Relaxed structures from a DFT study of the reaction O-Si(OEt)3* + H2O → O-Si(OH)(OEt)2* + EtOH (co-reactant's ligand exchange; following O-H* + Si(OEt)4 → O-Si(OEt)3* + EtOH; the grafted Si is bonded to one O of the surface) on amorphous InGaZnO4 with 6.9 OH per nm²

They can include metastable forms and reference structures, such as a clean host or a free molecule. Learned potentials proposed many of the starting structures, and made any amorphous part.

A slab (C6Ga12H30In12O59SiZn12), relaxed in r2SCAN+rVV10 with the first 49 atoms held:
132
Lattice="10.829 0 0 0.3179 10.7511 0 0 0 30" pbc="T T F"
H 6.159 1.301 6.038
H 9.985 6.903 6
O 6.706 1.677 6.732
H 1.831 8.44 6.737
O 10.09 6.826 6.95
O 8.868 9.608 7.05
H 6.772 5.285 7.134
O 2.513 8.651 7.381
H 3.297 10.146 7.561
Zn 3.717 7.121 7.902
Zn 6.086 3.032 8.03
O 6.423 4.947 7.963
O 2.601 5.678 8.016
In 7.698 0.346 8.124
Zn 0.766 6.134 8.088
Ga 9.493 8.29 8.071
O 3.888 10.652 8.162
O 5.386 7.717 8.442
O 4.489 2.702 9.114
O 0.259 7.92 9.051
O 1.716 3.176 9.243
Zn 1.709 9.127 9.236
Ga 4.83 9.322 9.173
O 7.258 2.042 9.269
In 2.622 1.39 9.402
H 9.552 5.044 9.396
O 10.501 5.272 9.447
O 6.345 10.305 9.376
O 8.415 7.617 9.45
In 3.377 4.463 9.578
In 6.727 6.307 9.645
O 9.246 10.389 9.787
O 0.994 0.127 9.881
O 3.435 8.629 10.243
In 5.629 1.426 10.6
O 8.09 4.944 10.619
O 4.987 5.459 10.582
Ga 10.218 0.599 10.681
O 9.913 2.411 10.734
Zn 8.079 2.971 10.749
In 10.23 7.105 10.838
In 7.68 9.351 10.783
In 0.573 3.853 10.89
O 3.678 0.929 11.12
O 2.184 5.177 11.183
Zn 4.381 7.154 11.381
O 6.287 7.765 11.385
O 6.467 2.804 11.964
Zn 2.419 8.977 11.968
O 0.558 8.511 11.881
O 6.576 0.073 11.966
O 1.544 2.361 12.124
O 10.398 5.538 12.21
Zn 5.667 4.57 12.29
Ga 8.679 4.975 12.435
O 9.976 0.348 12.527
O 8.757 8.317 12.472
Ga 2.904 1.188 12.867
O 3.306 7.317 12.906
Ga 7.097 7.531 13.064
Ga 10.276 9.344 13.09
O 8.914 3.302 13.202
O 7.183 5.71 13.217
In 2.313 5.425 13.279
O 3.063 10.101 13.327
In 10.768 2.185 13.463
In 6.554 1.275 13.585
O 4.26 4.593 13.647
O 4.463 1.65 13.872
O 6.012 8.442 14.217
Zn 4.097 8.603 14.172
O 1.646 1.331 14.463
O 0.977 4.056 14.529
Ga 4.731 3.238 14.773
O 1.3 6.586 14.808
O 10.812 9.6 14.838
O 7.524 0.002 14.942
O 6.608 2.938 15.022
Ga 8.406 3.358 15.007
H 1.826 7.299 15.239
Zn 1.906 10.292 15.193
O 9.741 2.121 15.448
Ga 7.039 9.225 15.535
O 9.109 4.952 15.552
Zn 9.268 0.31 15.717
Ga 0.212 5.343 15.743
O 8.34 7.954 15.717
O 2.856 8.648 15.71
In 1.589 2.578 16.098
O 3.652 3.194 16.285
Zn 10.289 8.424 16.28
Ga 8.515 6.349 16.609
H 3.245 8.625 16.601
H 3.821 4.025 16.798
O 5.956 9.573 16.928
O 1.441 0.689 17.029
O 10.339 6.666 16.982
O 0.952 4.27 17.184
O 4.572 5.407 17.408
H 4.276 6.326 17.382
O 10.026 10.086 17.37
H 0.63 0.461 17.508
H 5.552 5.468 17.492
O 7.227 5.891 17.782
H 5.22 1.284 17.903
H 0.468 4.301 18.014
H 9.361 10.043 18.062
H 3.522 0.902 18.217
H 1.882 6.86 18.182
O 4.137 8.266 18.23
H 7.035 6.64 18.373
Si 5.486 9.201 18.392
H 1.485 8.552 18.539
C 4.502 1.026 18.688
C 1.931 7.639 18.944
H 9.246 7.825 19.118
O 6.56 8.288 19.246
H 4.178 3.05 19.305
O 5.214 10.525 19.291
C 3.353 7.888 19.382
H 7.856 9.87 19.627
C 4.462 2.094 19.751
H 3.797 6.985 19.811
H 1.324 7.312 19.791
C 7.591 8.888 20.041
C 8.795 7.979 20.103
H 3.402 8.69 20.125
H 5.442 2.215 20.217
H 3.739 1.84 20.528
H 8.518 7.002 20.503
H 9.557 8.413 20.753
H 7.19 9.072 21.042

A slab (C6Ga12H30In12O59SiZn12), relaxed in r2SCAN+rVV10 with the first 49 atoms held:
132
Lattice="10.829 0 0 0.3179 10.7511 0 0 0 30" pbc="T T F"
H 6.159 1.301 6.038
H 9.985 6.903 6
O 6.706 1.677 6.732
H 1.832 8.44 6.737
O 10.09 6.826 6.95
O 8.868 9.608 7.05
H 6.772 5.285 7.134
O 2.513 8.651 7.381
H 3.297 10.146 7.561
Zn 3.717 7.121 7.902
Zn 6.086 3.032 8.03
O 6.423 4.947 7.963
O 2.601 5.678 8.016
In 7.698 0.346 8.124
Zn 0.766 6.134 8.088
Ga 9.493 8.29 8.071
O 3.888 10.652 8.162
O 5.386 7.717 8.442
O 4.489 2.702 9.114
O 0.259 7.92 9.051
O 1.716 3.176 9.243
Zn 1.709 9.127 9.236
Ga 4.83 9.322 9.173
O 7.258 2.042 9.269
In 2.622 1.39 9.402
H 9.552 5.044 9.396
O 10.501 5.272 9.447
O 8.415 7.617 9.45
O 6.345 10.305 9.376
In 3.377 4.463 9.578
In 6.727 6.307 9.645
O 9.246 10.39 9.787
O 0.994 0.127 9.881
O 3.435 8.628 10.243
In 5.629 1.426 10.6
O 8.09 4.944 10.619
O 4.987 5.459 10.582
Ga 10.218 0.599 10.681
O 9.913 2.411 10.734
Zn 8.079 2.971 10.749
In 10.23 7.105 10.838
In 7.68 9.351 10.783
In 0.573 3.853 10.89
O 3.678 0.929 11.12
O 2.184 5.177 11.183
Zn 4.381 7.154 11.381
O 6.286 7.765 11.385
O 6.467 2.804 11.964
Zn 2.419 8.978 11.968
O 0.561 8.505 11.885
O 6.586 0.078 11.971
O 1.541 2.352 12.109
O 10.398 5.54 12.21
Zn 5.676 4.572 12.291
Ga 8.682 4.974 12.441
O 9.966 0.346 12.524
O 8.76 8.318 12.466
Ga 2.896 1.195 12.866
O 3.301 7.319 12.902
Ga 7.105 7.531 13.065
Ga 10.277 9.342 13.088
O 8.899 3.291 13.195
O 7.18 5.71 13.211
In 2.326 5.414 13.283
O 3.047 10.111 13.32
In 10.757 2.189 13.444
In 6.553 1.272 13.595
O 4.279 4.603 13.669
O 4.456 1.648 13.885
Zn 4.1 8.62 14.14
O 6.009 8.464 14.187
O 1.629 1.336 14.456
O 0.968 4.06 14.491
Ga 4.732 3.233 14.778
O 10.804 9.597 14.834
O 1.464 6.521 14.92
O 7.456 0.016 15.022
O 6.608 2.943 15.03
Ga 8.412 3.381 15.009
Zn 1.881 10.287 15.177
O 9.734 2.12 15.447
H 1.942 7.253 15.359
O 9.139 4.984 15.478
Ga 6.999 9.198 15.556
Zn 9.235 0.314 15.745
O 8.31 7.929 15.694
Ga 0.243 5.332 15.758
O 2.962 8.727 15.753
In 1.474 2.548 16.103
O 3.6 3.189 16.278
Zn 10.266 8.456 16.311
H 3.495 8.925 16.533
Ga 8.552 6.349 16.595
H 3.655 3.979 16.832
H 4.298 6.525 16.915
O 10.373 6.686 16.941
O 1.408 0.644 17.001
O 5.853 9.342 16.957
O 0.821 4.186 17.217
O 9.929 10.085 17.385
H 0.656 0.404 17.562
H 6.582 1.085 17.721
H 10.878 4.044 17.812
O 7.433 5.631 17.809
H 2.976 5.839 17.888
C 4.024 6.154 17.907
H 9.151 9.897 17.938
H 4.136 0.75 18.003
H 4.662 5.297 18.144
H 5.837 2.578 18.283
H 6.882 6.272 18.287
H 8.9 2.888 18.437
H 8.548 4.393 18.478
Si 6.103 9.099 18.518
C 6.062 1.547 18.566
O 9.284 3.753 18.603
H 3.578 8.097 18.747
O 7.72 9.062 18.815
C 4.776 0.806 18.888
C 4.215 7.229 18.958
O 5.591 7.625 19.029
H 6.725 1.562 19.436
O 5.33 10.232 19.388
H 10.14 8.144 19.45
H 4.222 1.326 19.672
H 8.971 6.857 19.772
H 3.933 6.856 19.945
C 9.338 7.824 20.119
C 8.224 8.842 20.153
H 8.575 9.806 20.534
H 7.406 8.503 20.796
H 9.755 7.697 21.12

A slab (C6Ga12H28In12O58SiZn12), relaxed in r2SCAN+rVV10 with the first 49 atoms held:
129
Lattice="10.829 0 0 0.3179 10.7511 0 0 0 30" pbc="T T F"
H 6.159 1.301 6.038
H 9.985 6.903 6
O 6.706 1.677 6.732
H 1.832 8.44 6.737
O 10.09 6.826 6.95
O 8.868 9.608 7.05
H 6.772 5.285 7.134
O 2.513 8.651 7.381
H 3.297 10.146 7.561
Zn 3.717 7.121 7.902
Zn 6.086 3.032 8.03
O 6.423 4.947 7.963
O 2.601 5.678 8.016
In 7.698 0.346 8.124
Zn 0.766 6.134 8.088
Ga 9.493 8.29 8.071
O 3.888 10.652 8.162
O 5.386 7.717 8.442
O 4.489 2.702 9.114
O 0.259 7.92 9.051
O 1.716 3.176 9.243
Zn 1.709 9.127 9.236
Ga 4.83 9.322 9.173
O 7.258 2.042 9.269
In 2.622 1.39 9.402
H 9.552 5.044 9.396
O 10.501 5.272 9.447
O 8.415 7.617 9.45
O 6.345 10.305 9.376
In 3.377 4.463 9.578
In 6.727 6.307 9.645
O 9.246 10.39 9.787
O 0.994 0.127 9.881
O 3.435 8.628 10.243
In 5.629 1.426 10.6
O 8.09 4.944 10.619
O 4.987 5.459 10.582
Ga 10.218 0.599 10.681
O 9.913 2.411 10.734
Zn 8.079 2.971 10.749
In 10.23 7.105 10.838
In 7.68 9.351 10.783
In 0.573 3.853 10.89
O 3.678 0.929 11.12
O 2.184 5.177 11.183
Zn 4.381 7.154 11.381
O 6.286 7.765 11.385
O 6.467 2.804 11.964
Zn 2.419 8.978 11.968
O 0.56 8.506 11.885
O 6.585 0.078 11.967
O 1.543 2.364 12.119
O 10.4 5.537 12.21
Zn 5.674 4.572 12.294
Ga 8.681 4.973 12.438
O 9.97 0.342 12.524
O 8.761 8.314 12.465
Ga 2.9 1.195 12.867
O 3.307 7.321 12.906
Ga 7.105 7.53 13.064
Ga 10.277 9.338 13.095
O 8.907 3.297 13.205
O 7.184 5.709 13.213
In 2.322 5.423 13.281
O 3.051 10.111 13.316
In 10.754 2.181 13.443
In 6.557 1.269 13.593
O 4.273 4.605 13.67
O 4.459 1.65 13.881
Zn 4.107 8.628 14.145
O 6.015 8.463 14.188
O 1.632 1.333 14.453
O 0.973 4.068 14.524
Ga 4.74 3.234 14.775
O 10.802 9.593 14.842
O 1.381 6.577 14.853
O 7.484 0.005 14.989
O 6.613 2.94 15.019
Ga 8.414 3.378 15.018
Zn 1.872 10.287 15.173
H 1.889 7.278 15.309
O 9.752 2.125 15.449
O 9.139 4.967 15.533
Ga 7.008 9.206 15.555
Ga 0.225 5.364 15.746
O 8.313 7.934 15.721
O 2.945 8.728 15.745
Zn 9.24 0.322 15.752
In 1.482 2.553 16.093
O 3.608 3.181 16.274
Zn 10.243 8.453 16.322
H 3.47 8.921 16.531
Ga 8.523 6.341 16.637
H 3.66 3.97 16.828
H 4.328 6.604 16.872
O 5.812 9.413 16.904
O 1.378 0.666 17.014
O 10.36 6.679 16.972
O 0.96 4.269 17.195
O 9.921 10.087 17.392
H 0.596 0.43 17.534
H 4.307 0.888 17.764
O 7.305 5.708 17.77
H 2.99 5.897 17.801
C 4.036 6.214 17.851
H 9.131 9.953 17.943
H 0.439 4.292 18.003
H 4.677 5.358 18.081
H 6.773 6.398 18.194
Si 5.98 9.222 18.483
H 3.525 8.123 18.734
C 4.582 0.884 18.823
H 5.549 1.394 18.923
C 4.191 7.274 18.924
O 7.573 9.37 18.857
O 5.552 7.727 19.005
H 3.427 2.618 19.321
O 5.033 10.278 19.276
H 2.56 1.083 19.503
H 9.749 7.98 19.503
C 3.522 1.577 19.643
H 3.927 6.871 19.904
H 8.34 7.008 19.955
C 8.926 7.891 20.215
C 8.065 9.132 20.193
H 8.64 10.016 20.482
H 3.779 1.565 20.703
H 7.221 9.039 20.884
H 9.349 7.747 21.211

A slab (C4Ga12H24In12O58SiZn12), relaxed in r2SCAN+rVV10 with the first 49 atoms held:
123
Lattice="10.829 0 0 0.3179 10.7511 0 0 0 30" pbc="T T F"
H 6.159 1.301 6.038
H 9.985 6.903 6
O 6.706 1.677 6.732
H 1.831 8.44 6.737
O 10.09 6.826 6.95
O 8.868 9.608 7.05
H 6.772 5.285 7.134
O 2.513 8.651 7.381
H 3.297 10.146 7.561
Zn 3.717 7.121 7.902
Zn 6.086 3.032 8.03
O 6.423 4.947 7.963
O 2.601 5.678 8.016
In 7.698 0.346 8.124
Zn 0.766 6.134 8.088
Ga 9.493 8.29 8.071
O 3.888 10.652 8.162
O 5.386 7.717 8.442
O 4.489 2.702 9.114
O 0.259 7.92 9.051
O 1.716 3.176 9.243
Zn 1.709 9.127 9.236
Ga 4.83 9.322 9.173
O 7.258 2.042 9.269
In 2.622 1.39 9.402
H 9.552 5.044 9.396
O 10.501 5.272 9.447
O 6.345 10.305 9.376
O 8.415 7.617 9.45
In 3.377 4.463 9.578
In 6.727 6.307 9.645
O 9.246 10.389 9.787
O 0.994 0.127 9.881
O 3.435 8.629 10.243
In 5.629 1.426 10.6
O 8.09 4.944 10.619
O 4.987 5.459 10.582
Ga 10.218 0.599 10.681
O 9.913 2.411 10.734
Zn 8.079 2.971 10.749
In 10.23 7.105 10.838
In 7.68 9.351 10.783
In 0.573 3.853 10.89
O 3.678 0.929 11.12
O 2.184 5.177 11.183
Zn 4.381 7.154 11.381
O 6.287 7.765 11.385
O 6.467 2.804 11.964
Zn 2.419 8.977 11.968
O 0.551 8.522 11.883
O 6.575 0.076 11.968
O 1.55 2.367 12.178
O 10.404 5.531 12.202
Zn 5.675 4.575 12.288
Ga 8.686 4.969 12.439
O 9.989 0.357 12.529
O 8.75 8.303 12.461
Ga 2.918 1.216 12.865
O 3.311 7.336 12.912
Ga 7.09 7.521 13.058
Ga 10.236 9.348 13.079
O 8.914 3.304 13.219
O 7.186 5.704 13.21
In 2.309 5.428 13.28
O 3.084 10.123 13.296
In 10.768 2.2 13.516
In 6.559 1.288 13.588
O 4.272 4.63 13.658
O 4.451 1.685 13.881
O 6.027 8.428 14.213
Zn 4.118 8.586 14.215
O 0.993 4.045 14.549
O 1.59 1.287 14.572
Ga 4.755 3.271 14.772
O 1.277 6.592 14.764
O 10.759 9.586 14.824
O 7.539 0.006 14.914
Zn 1.845 10.178 14.924
O 6.613 2.959 15.01
Ga 8.408 3.405 15.033
H 1.789 7.307 15.211
O 9.728 2.155 15.483
O 9.117 5.01 15.535
Ga 6.989 9.27 15.56
Zn 9.245 0.339 15.739
Ga 0.212 5.373 15.744
O 2.776 8.647 15.669
O 8.303 8.054 15.892
In 1.583 2.591 16.169
O 3.682 3.239 16.299
Zn 10.274 8.483 16.368
H 3.065 8.87 16.581
Ga 8.52 6.384 16.667
O 5.678 9.788 16.669
H 3.745 4.028 16.853
O 10.357 6.7 16.976
O 1.003 4.353 17.177
H 6.806 1.24 17.335
O 10.16 10.188 17.368
O 1.607 1.021 17.507
H 3.308 6.601 17.532
H 0.728 0.645 17.669
O 7.23 5.841 17.767
H 4.714 5.552 17.859
H 2.975 10.54 17.935
H 0.573 4.43 18.033
H 6.709 6.608 18.053
Si 5.082 9.537 18.134
O 3.456 9.68 18.095
H 9.57 10.192 18.127
C 6.738 1.661 18.341
H 6.747 2.751 18.255
C 3.893 6.113 18.316
H 4.591 1.508 18.436
O 5.39 7.993 18.589
H 7.612 1.357 18.923
H 3.236 5.422 18.851
C 5.466 1.198 19.023
O 5.776 10.531 19.224
C 4.47 7.136 19.276
H 3.673 7.73 19.728
H 5.375 1.654 20.012
H 5.028 6.64 20.073

A slab (C4Ga12H24In12O58SiZn12), relaxed in r2SCAN+rVV10 with the first 49 atoms held:
123
Lattice="10.829 0 0 0.3179 10.7511 0 0 0 30" pbc="T T F"
H 6.159 1.301 6.038
H 9.985 6.903 6
O 6.706 1.677 6.732
H 1.831 8.44 6.737
O 10.09 6.826 6.95
O 8.868 9.608 7.05
H 6.772 5.285 7.134
O 2.513 8.651 7.381
H 3.297 10.146 7.561
Zn 3.717 7.121 7.902
Zn 6.086 3.032 8.03
O 6.423 4.947 7.963
O 2.601 5.678 8.016
In 7.698 0.346 8.124
Zn 0.766 6.134 8.088
Ga 9.493 8.29 8.071
O 3.888 10.652 8.162
O 5.386 7.717 8.442
O 4.489 2.702 9.114
O 0.259 7.92 9.051
O 1.716 3.176 9.243
Zn 1.709 9.127 9.236
Ga 4.83 9.322 9.173
O 7.258 2.042 9.269
In 2.622 1.39 9.402
H 9.552 5.044 9.396
O 10.501 5.272 9.447
O 6.345 10.305 9.376
O 8.415 7.617 9.45
In 3.377 4.463 9.578
In 6.727 6.307 9.645
O 9.246 10.389 9.787
O 0.994 0.127 9.881
O 3.435 8.629 10.243
In 5.629 1.426 10.6
O 8.09 4.944 10.619
O 4.987 5.459 10.582
Ga 10.218 0.599 10.681
O 9.913 2.411 10.734
Zn 8.079 2.971 10.749
In 10.23 7.105 10.838
In 7.68 9.351 10.783
In 0.573 3.853 10.89
O 3.678 0.929 11.12
O 2.184 5.177 11.183
Zn 4.381 7.154 11.381
O 6.287 7.765 11.385
O 6.467 2.804 11.964
Zn 2.419 8.977 11.968
O 0.551 8.521 11.884
O 6.575 0.077 11.967
O 1.55 2.368 12.178
O 10.404 5.53 12.202
Zn 5.675 4.575 12.289
Ga 8.686 4.968 12.439
O 9.993 0.355 12.529
O 8.75 8.303 12.462
Ga 2.918 1.216 12.866
O 3.309 7.336 12.911
Ga 7.091 7.521 13.058
Ga 10.237 9.347 13.081
O 8.914 3.301 13.215
O 7.186 5.704 13.209
In 2.307 5.43 13.28
O 3.083 10.124 13.297
In 10.77 2.2 13.515
In 6.557 1.288 13.588
O 4.271 4.63 13.657
O 4.451 1.689 13.881
O 6.026 8.431 14.21
Zn 4.116 8.587 14.214
O 0.994 4.045 14.549
O 1.592 1.288 14.572
Ga 4.759 3.275 14.773
O 1.269 6.597 14.759
O 10.759 9.586 14.827
O 7.538 0.007 14.914
Zn 1.844 10.18 14.926
O 6.615 2.959 15.009
Ga 8.409 3.404 15.029
H 1.784 7.309 15.207
O 9.728 2.155 15.482
O 9.119 5.012 15.52
Ga 6.986 9.272 15.556
Zn 9.245 0.341 15.738
Ga 0.209 5.376 15.741
O 2.772 8.643 15.665
O 8.299 8.055 15.888
In 1.586 2.596 16.167
O 3.685 3.246 16.3
Zn 10.268 8.482 16.372
Ga 8.51 6.379 16.65
H 3.06 8.857 16.579
O 5.673 9.786 16.664
H 3.745 4.036 16.852
O 10.345 6.696 16.977
O 1.012 4.362 17.173
H 6.848 1.217 17.375
O 10.151 10.188 17.369
O 1.608 1.021 17.502
H 0.727 0.652 17.67
O 7.191 5.819 17.709
H 3.249 6.546 17.735
H 2.973 10.532 17.935
H 0.593 4.448 18.034
H 4.657 5.493 18.048
H 6.66 6.582 17.989
Si 5.077 9.529 18.127
O 3.45 9.671 18.093
H 9.563 10.197 18.13
H 6.74 2.743 18.267
H 4.592 1.486 18.394
C 6.74 1.654 18.371
C 3.872 6.097 18.513
O 5.386 7.979 18.564
C 5.448 1.187 19.013
H 7.594 1.369 18.989
H 3.241 5.45 19.127
O 5.767 10.52 19.221
C 4.517 7.171 19.368
H 3.755 7.797 19.838
H 5.319 1.649 19.995
H 5.129 6.721 20.154

A slab (C4Ga12H24In12O58SiZn12), relaxed in r2SCAN+rVV10 with the first 49 atoms held:
123
Lattice="10.829 0 0 0.3179 10.7511 0 0 0 30" pbc="T T F"
H 6.159 1.301 6.038
H 9.985 6.903 6
O 6.706 1.677 6.732
H 1.831 8.44 6.737
O 10.09 6.826 6.95
O 8.868 9.608 7.05
H 6.772 5.285 7.134
O 2.513 8.651 7.381
H 3.297 10.146 7.561
Zn 3.717 7.121 7.902
Zn 6.086 3.032 8.03
O 6.423 4.947 7.963
O 2.601 5.678 8.016
In 7.698 0.346 8.124
Zn 0.766 6.134 8.088
Ga 9.493 8.29 8.071
O 3.888 10.652 8.162
O 5.386 7.717 8.442
O 4.489 2.702 9.114
O 0.259 7.92 9.051
O 1.716 3.176 9.243
Zn 1.709 9.127 9.236
Ga 4.83 9.322 9.173
O 7.258 2.042 9.269
In 2.622 1.39 9.402
H 9.552 5.044 9.396
O 10.501 5.272 9.447
O 6.345 10.305 9.376
O 8.415 7.617 9.45
In 3.377 4.463 9.578
In 6.727 6.307 9.645
O 9.246 10.389 9.787
O 0.994 0.127 9.881
O 3.435 8.629 10.243
In 5.629 1.426 10.6
O 8.09 4.944 10.619
O 4.987 5.459 10.582
Ga 10.218 0.599 10.681
O 9.913 2.411 10.734
Zn 8.079 2.971 10.749
In 10.23 7.105 10.838
In 7.68 9.351 10.783
In 0.573 3.853 10.89
O 3.678 0.929 11.12
O 2.184 5.177 11.183
Zn 4.381 7.154 11.381
O 6.287 7.765 11.385
O 6.467 2.804 11.964
Zn 2.419 8.977 11.968
O 0.556 8.512 11.887
O 6.577 0.076 11.964
O 1.546 2.362 12.133
O 10.399 5.529 12.205
Zn 5.669 4.574 12.293
Ga 8.682 4.967 12.438
O 9.977 0.345 12.525
O 8.759 8.307 12.469
Ga 2.905 1.194 12.866
O 3.312 7.326 12.912
Ga 7.097 7.522 13.055
Ga 10.265 9.34 13.096
O 8.906 3.295 13.214
O 7.184 5.703 13.211
In 2.307 5.435 13.278
O 3.072 10.105 13.321
In 10.757 2.189 13.459
In 6.559 1.281 13.584
O 4.265 4.615 13.664
O 4.457 1.665 13.874
O 6.025 8.435 14.198
Zn 4.109 8.598 14.204
O 1.612 1.313 14.477
O 0.977 4.054 14.533
Ga 4.748 3.249 14.767
O 1.281 6.593 14.781
O 10.788 9.596 14.845
O 7.538 0.01 14.927
O 6.614 2.948 15.011
Ga 8.414 3.384 15.029
Zn 1.885 10.251 15.101
H 1.8 7.305 15.226
O 9.759 2.143 15.471
O 9.114 4.99 15.531
Ga 6.995 9.26 15.541
Zn 9.26 0.327 15.729
Ga 0.203 5.367 15.739
O 2.804 8.632 15.695
O 8.303 8.03 15.856
In 1.524 2.564 16.101
O 3.643 3.193 16.283
Zn 10.265 8.462 16.352
Ga 8.497 6.365 16.647
H 3.136 8.744 16.605
O 5.676 9.724 16.669
H 3.699 3.98 16.837
O 10.336 6.678 16.98
O 1.54 0.717 17.123
O 0.984 4.296 17.17
H 7.002 1.298 17.307
O 10.094 10.157 17.383
H 0.698 0.452 17.531
O 7.178 5.805 17.706
H 3.068 10.416 17.945
H 0.562 4.379 18.03
H 6.636 6.56 17.987
H 6.828 2.865 18.115
H 9.466 10.15 18.112
H 4.709 1.543 18.212
O 3.574 9.629 18.25
Si 5.205 9.567 18.187
C 6.847 1.783 18.274
O 5.65 8.093 18.742
C 5.544 1.313 18.887
H 7.682 1.545 18.938
O 5.908 10.663 19.174
H 5.355 1.828 19.833
H 5.076 6.717 20.139
C 5.492 7.728 20.123
H 7.538 7.108 20.345
H 4.767 8.395 20.602
C 6.825 7.775 20.835
H 7.222 8.791 20.824
H 6.712 7.456 21.873

A slab (C4Ga12H24In12O58SiZn12), relaxed in r2SCAN+rVV10 with the first 49 atoms held:
123
Lattice="10.829 0 0 0.3179 10.7511 0 0 0 30" pbc="T T F"
H 6.159 1.301 6.038
H 9.985 6.903 6
O 6.706 1.677 6.732
H 1.832 8.44 6.737
O 10.09 6.826 6.95
O 8.868 9.608 7.05
H 6.772 5.285 7.134
O 2.513 8.651 7.381
H 3.297 10.146 7.561
Zn 3.717 7.121 7.902
Zn 6.086 3.032 8.03
O 6.423 4.947 7.963
O 2.601 5.678 8.016
In 7.698 0.346 8.124
Zn 0.766 6.134 8.088
Ga 9.493 8.29 8.071
O 3.888 10.652 8.162
O 5.386 7.717 8.442
O 4.489 2.702 9.114
O 0.259 7.92 9.051
O 1.716 3.176 9.243
Zn 1.709 9.127 9.236
Ga 4.83 9.322 9.173
O 7.258 2.042 9.269
In 2.622 1.39 9.402
H 9.552 5.044 9.396
O 10.501 5.272 9.447
O 8.415 7.617 9.45
O 6.345 10.305 9.376
In 3.377 4.463 9.578
In 6.727 6.307 9.645
O 9.246 10.39 9.787
O 0.994 0.127 9.881
O 3.435 8.628 10.243
In 5.629 1.426 10.6
O 8.09 4.944 10.619
O 4.987 5.459 10.582
Ga 10.218 0.599 10.681
O 9.913 2.411 10.734
Zn 8.079 2.971 10.749
In 10.23 7.105 10.838
In 7.68 9.351 10.783
In 0.573 3.853 10.89
O 3.678 0.929 11.12
O 2.184 5.177 11.183
Zn 4.381 7.154 11.381
O 6.286 7.765 11.385
O 6.467 2.804 11.964
Zn 2.419 8.978 11.968
O 0.557 8.512 11.885
O 6.579 0.076 11.965
O 1.544 2.36 12.131
O 10.4 5.531 12.205
Zn 5.672 4.574 12.291
Ga 8.682 4.97 12.438
O 9.974 0.344 12.525
O 8.758 8.309 12.468
Ga 2.903 1.194 12.866
O 3.309 7.326 12.909
Ga 7.096 7.526 13.058
Ga 10.266 9.339 13.095
O 8.908 3.297 13.209
O 7.184 5.706 13.211
In 2.307 5.434 13.278
O 3.071 10.106 13.321
In 10.755 2.186 13.457
In 6.554 1.276 13.587
O 4.266 4.617 13.662
O 4.453 1.664 13.879
O 6.021 8.443 14.198
Zn 4.106 8.597 14.201
O 1.613 1.314 14.474
O 0.978 4.054 14.531
Ga 4.749 3.252 14.764
O 1.287 6.591 14.785
O 10.787 9.599 14.843
O 7.516 0.013 14.95
O 6.613 2.947 15.008
Ga 8.413 3.381 15.023
Zn 1.884 10.255 15.106
H 1.804 7.305 15.227
O 9.753 2.137 15.463
O 9.118 4.983 15.528
Ga 6.996 9.244 15.552
Zn 9.249 0.324 15.731
Ga 0.206 5.365 15.74
O 2.808 8.636 15.695
O 8.317 8.017 15.819
In 1.53 2.566 16.097
O 3.644 3.197 16.281
Zn 10.27 8.457 16.344
Ga 8.497 6.363 16.632
H 3.141 8.748 16.604
O 5.714 9.637 16.74
H 3.696 3.986 16.834
O 10.336 6.675 16.978
O 1.536 0.713 17.113
O 0.983 4.291 17.172
H 6.955 1.292 17.316
O 10.088 10.148 17.379
H 0.695 0.452 17.525
O 7.168 5.799 17.675
H 3.058 10.408 17.94
H 0.543 4.362 18.024
H 6.656 6.542 18.031
H 6.763 2.868 18.101
H 9.464 10.139 18.111
H 4.654 1.528 18.205
Si 5.188 9.544 18.242
O 3.553 9.615 18.243
C 6.789 1.789 18.276
C 5.486 1.318 18.89
H 7.623 1.568 18.947
O 5.587 8.089 18.883
O 5.858 10.677 19.207
H 5.287 1.853 19.823
H 5.308 5.616 19.852
C 5.131 7.736 20.201
H 4.037 7.751 20.21
C 5.654 6.367 20.564
H 6.745 6.354 20.562
H 5.487 8.488 20.913
H 5.305 6.087 21.559
